Relaxed crystal structures

Eu2Bi2Te2S3 (P-3m1), relaxed in r2SCAN+D3:
{"group": "P-3m1", "cell": {"a": 4.216, "c": 16.987}, "sites": [["Eu", "2d", "1/3", "2/3", 0.0985], ["Bi", "2c", 0, 0, 0.3011], ["Te", "2d", "1/3", "2/3", 0.406], ["S", "1a", 0, 0, 0], ["S", "2d", "1/3", "2/3", 0.807]]}

EuTe (Fm-3m), relaxed in r2SCAN+D3:
{"group": "Fm-3m", "cell": {"a": 6.51}, "sites": [["Eu", "4a", 0, 0, 0], ["Te", "4b", 0.5, 0.5, 0.5]]}

EuS (Fm-3m), relaxed in r2SCAN+D3:
{"group": "Fm-3m", "cell": {"a": 5.834}, "sites": [["Eu", "4a", 0, 0, 0], ["S", "4b", 0.5, 0.5, 0.5]]}

EuS3 (P-421m), relaxed in r2SCAN+D3:
{"group": "P-42_1m", "cell": {"a": 6.614, "c": 3.847}, "sites": [["Eu", "2a", 0, 0, 0], ["S", "2c", 0, 0.5, 0.1826], ["S", "4e", 0.1884, 0.6884, 0.4748]]}

EuTeS3 (P21/m), relaxed in r2SCAN+D3:
{"group": "P2_1/m", "cell": {"a": 5.471, "b": 6.728, "c": 7.553, "beta": 114.87}, "sites": [["Eu", "2e", 0.3621, 0.25, 0.6945], ["Te", "2e", 0.0712, 0.25, 0.1288], ["S", "2e", 0.5037, 0.25, 0.1163], ["S", "4f", 0.152, 0.9743, 0.3395]]}

Eu2Bi2S5 (P-3m1), relaxed in r2SCAN+D3:
{"group": "P-3m1", "cell": {"a": 4.086, "c": 16.059}, "sites": [["Eu", "2d", "1/3", "2/3", 0.1065], ["Bi", "2c", 0, 0, 0.3286], ["S", "2d", "1/3", "2/3", 0.4141], ["S", "1a", 0, 0, 0], ["S", "2d", "1/3", "2/3", 0.7896]]}

EuTe (P63/mmc), relaxed in r2SCAN+D3:
{"group": "P6_3/mmc", "cell": {"a": 5.538, "c": 6.489}, "sites": [["Eu", "2c", "1/3", "2/3", 0.25], ["Te", "2d", "1/3", "2/3", 0.75]]}

EuTe (P63/mmc), relaxed in r2SCAN+D3:
{"group": "P6_3/mmc", "cell": {"a": 4.545, "c": 7.87}, "sites": [["Eu", "2a", 0, 0, 0], ["Te", "2c", "1/3", "2/3", 0.25]]}

EuTe (F-43m), relaxed in r2SCAN+D3:
{"group": "F-43m", "cell": {"a": 7.293}, "sites": [["Eu", "4a", 0, 0, 0], ["Te", "4c", 0.25, 0.25, 0.25]]}
